Relaxed structures: CaScSb

Films of CaScSb with (100) faces were cut to different thicknesses. Each has the bulk's composition, and bare surfaces. Indices refer to the conventional cell of the ordered crystal (I4/mmm). The in-plane lattice was held at the bulk's, and all atoms relaxed.

The (100) surface of CaScSb (I4/mmm), 4.5 Å film, relaxed in r2SCAN (VASP):
12
Lattice="4.5348 0 0 0 16.168 0 0 0 15.2327" pbc="T T F"
Sc 0 8.084 6.272
Ca 2.267 5.169 6.404
Ca 2.267 10.999 6.404
Sc 0 0 6.73
Sb 2.267 2.013 6.833
Sb 2.267 14.155 6.833
Sb 0 6.071 8.399
Sb 0 10.097 8.399
Sc 2.267 8.084 8.503
Ca 0 2.915 8.829
Ca 0 13.253 8.829
Sc 2.267 0 8.961

The (100) surface of CaScSb (I4/mmm), 4.5 Å film, relaxed in PBEsol (GPAW):
12
Lattice="4.4602 0 0 0 16.037 0 0 0 15.2327" pbc="T T F"
Sc 0 8.018 6.314
Ca 2.23 5.121 6.439
Ca 2.23 10.916 6.439
Sc 0 0 6.747
Sb 2.23 1.992 6.829
Sb 2.23 14.045 6.829
Sb 0 6.026 8.404
Sb 0 10.011 8.404
Sc 2.23 8.018 8.485
Ca 0 2.898 8.794
Ca 0 13.139 8.794
Sc 2.23 0 8.919

The (100) surface of CaScSb (I4/mmm), 6.7 Å film, relaxed in r2SCAN (VASP):
18
Lattice="4.5348 0 0 0 16.168 0 0 0 17.4655" pbc="T T F"
Sc 0 0 6.263
Sb 2.267 1.989 6.5
Ca 2.267 5.223 6.484
Sc 0 8.084 6.532
Ca 2.267 10.945 6.484
Sb 2.267 14.179 6.5
Sc 2.267 0 8.733
Ca 0 2.689 8.733
Sb 0 5.985 8.733
Sc 2.267 8.084 8.733
Sb 0 10.183 8.733
Ca 0 13.479 8.733
Sc 0 8.084 10.934
Sb 2.267 1.989 10.966
Ca 2.267 5.223 10.982
Ca 2.267 10.945 10.982
Sb 2.267 14.179 10.966
Sc 0 0 11.203

The (100) surface of CaScSb (I4/mmm), 6.7 Å film, relaxed in PBEsol (GPAW):
18
Lattice="4.4602 0 0 0 16.037 0 0 0 17.4655" pbc="T T F"
Sc 0 0 6.324
Sb 2.23 1.971 6.525
Ca 2.23 5.175 6.519
Ca 2.23 10.862 6.519
Sb 2.23 14.066 6.525
Sc 0 8.018 6.579
Sc 2.23 0 8.733
Ca 0 2.687 8.733
Sb 0 5.947 8.733
Sc 2.23 8.018 8.733
Sb 0 10.09 8.733
Ca 0 13.35 8.733
Sb 2.23 1.971 10.941
Ca 2.23 5.175 10.946
Sc 0 8.018 10.887
Ca 2.23 10.862 10.946
Sb 2.23 14.066 10.941
Sc 0 0 11.141
